Relaxed structures: Im-3m Nb(110) on Fm-3m CaS(100)

10 cells of Nb(110) on 5 of CaS(100), with [1-13] along [001]; the film is strained by +4.3% and +0.9% in the plane and −3.7% along its normal. The learned potential PET-MAD placed the film on the substrate, for up to three pairs of terminations. DFT then relaxed up to 6 Å on each side of the interface, with the rest of the substrate held and the rest of the film rigid, and the same atoms of each slab alone.

The interface (Ca35Nb50S35), relaxed in r2SCAN+rVV10:
120
Lattice="4.0193 4.0193 0 -12.0579 8.0386 0 0 0 43.2" pbc="T T F"
S -2.006 2.008 7.271
S -6.026 6.027 7.271
S -2.006 6.027 7.271
S -10.045 10.046 7.271
S -6.026 10.046 7.271
Ca -4.016 4.017 7.352
Ca 0.003 4.017 7.352
Ca -12.054 8.036 7.352
Ca -8.035 8.036 7.352
Ca -4.016 8.036 7.352
S 0 -0.001 10.145
Ca -2.007 2.009 10.111
S -4.019 4.019 10.145
S 0 4.019 10.145
Ca -6.027 6.028 10.111
Ca -2.007 6.028 10.111
S -8.038 8.038 10.145
S -4.019 8.038 10.145
Ca -10.046 10.047 10.111
Ca -6.027 10.048 10.111
Ca 0 0 12.968
S -2.01 2.01 12.968
S 2.01 2.01 12.968
Ca -4.019 4.019 12.968
Ca 0 4.019 12.968
S -6.029 6.029 12.968
S -2.01 6.029 12.968
Ca -8.039 8.039 12.968
Ca -4.019 8.039 12.968
S -6.029 10.048 12.968
S 0 0 15.81
Ca -2.01 2.01 15.81
Ca 2.01 2.01 15.81
S -4.019 4.019 15.81
S 0 4.019 15.81
Ca -6.029 6.029 15.81
Ca -2.01 6.029 15.81
S -8.039 8.039 15.81
S -4.019 8.039 15.81
Ca -6.029 10.048 15.81
Ca 0 0 18.652
S -2.01 2.01 18.652
S 2.01 2.01 18.652
Ca -4.019 4.019 18.652
Ca 0 4.019 18.652
S -6.029 6.029 18.652
S -2.01 6.029 18.652
Ca -8.039 8.039 18.652
Ca -4.019 8.039 18.652
S -6.029 10.048 18.652
S -4.013 4.06 21.444
S -8.044 12.021 21.444
Ca -2.01 2.012 21.543
Ca 1.973 2.005 21.474
S 0 4.022 21.493
Ca -6.015 6.036 21.471
Ca -1.973 6.038 21.475
S -8.021 8.007 21.508
S -4.037 8.074 21.508
Ca -6.042 10.046 21.47
Ca 3.968 3.976 24.201
Ca -3.969 4.072 24.202
S -1.942 6.111 24.219
S -10.116 9.974 24.218
Ca -3.961 8.004 24.289
Ca -8.096 8.084 24.288
Ca 0 4.024 24.375
S -2.009 2.015 24.532
S -5.997 6.108 24.856
S -6.061 9.981 24.857
Nb 1.672 1.68 26.813
Nb -1.672 6.372 26.815
Nb -6.029 8.046 26.904
Nb -1.12 0.908 27.017
Nb -2.899 3.132 27.022
Nb -4.356 5.643 27.022
Nb -7.701 10.453 27.022
Nb -7.1 4.883 27.106
Nb -8.976 7.19 27.105
Nb 0.008 4.029 27.394
Nb 2.235 3.233 29.242
Nb -5.038 4.037 29.226
Nb -2.233 4.825 29.242
Nb -6.623 6.459 29.211
Nb -3.809 7.229 29.232
Nb -11.039 8.041 29.226
Nb -8.249 8.867 29.231
Nb -5.435 9.638 29.211
Nb -0.6 2.382 29.279
Nb 0.602 5.678 29.279
Nb -1.206 0.814 31.479
Nb 1.608 1.618 31.479
Nb -2.814 3.226 31.479
Nb 0 4.029 31.479
Nb -7.235 4.833 31.479
Nb -4.421 5.637 31.479
Nb -1.608 6.441 31.479
Nb -8.842 7.245 31.479
Nb -6.029 8.049 31.479
Nb -7.637 10.46 31.479
Nb -0.605 2.42 33.757
Nb 2.209 3.224 33.757
Nb -5.026 4.028 33.757
Nb -2.213 4.832 33.757
Nb 0.601 5.635 33.757
Nb -6.634 6.439 33.757
Nb -3.82 7.243 33.757
Nb -11.055 8.047 33.757
Nb -8.242 8.851 33.757
Nb -5.428 9.655 33.757
Nb -1.209 0.81 35.906
Nb 1.605 1.614 35.906
Nb -2.817 3.221 35.906
Nb -0.003 4.025 35.906
Nb -7.238 4.829 35.906
Nb -4.424 5.633 35.906
Nb -1.611 6.437 35.906
Nb -8.846 7.24 35.906
Nb -6.032 8.044 35.906
Nb -7.64 10.456 35.906

The strained slab of Im-3m Nb(110) alone (Nb50), relaxed in r2SCAN+rVV10:
50
Lattice="4.0193 4.0193 0 -12.0579 8.0386 0 0 0 22.4" pbc="T T F"
Nb 1.6 1.602 6.775
Nb -2.822 3.209 6.769
Nb -0.009 4.013 6.771
Nb 2.803 4.814 6.772
Nb -4.425 5.62 6.769
Nb -1.617 6.424 6.768
Nb -8.85 7.221 6.775
Nb -6.036 8.027 6.772
Nb -3.218 8.834 6.772
Nb -7.646 10.439 6.772
Nb -0.606 2.421 8.925
Nb 2.208 3.224 8.926
Nb -5.024 4.027 8.925
Nb -2.213 4.83 8.926
Nb 0.6 5.636 8.926
Nb -6.633 6.436 8.927
Nb -3.819 7.24 8.926
Nb -11.056 8.044 8.926
Nb -8.242 8.848 8.926
Nb -5.427 9.652 8.925
Nb -1.203 0.822 11.205
Nb 1.61 1.626 11.205
Nb -2.811 3.233 11.205
Nb 0.002 4.037 11.205
Nb -7.232 4.841 11.205
Nb -4.419 5.645 11.205
Nb -1.605 6.449 11.205
Nb -8.84 7.253 11.205
Nb -6.027 8.056 11.205
Nb -7.634 10.468 11.205
Nb -0.602 2.428 13.482
Nb 2.211 3.231 13.482
Nb -5.024 4.035 13.482
Nb -2.21 4.839 13.482
Nb 0.603 5.643 13.482
Nb -6.631 6.447 13.482
Nb -3.818 7.251 13.482
Nb -11.053 8.055 13.482
Nb -8.239 8.858 13.482
Nb -5.426 9.662 13.482
Nb -1.206 0.817 15.632
Nb 1.607 1.621 15.632
Nb -2.814 3.229 15.632
Nb -0.001 4.033 15.632
Nb -7.235 4.837 15.632
Nb -4.422 5.64 15.632
Nb -1.608 6.444 15.632
Nb -8.843 7.248 15.632
Nb -6.03 8.052 15.632
Nb -7.637 10.464 15.632
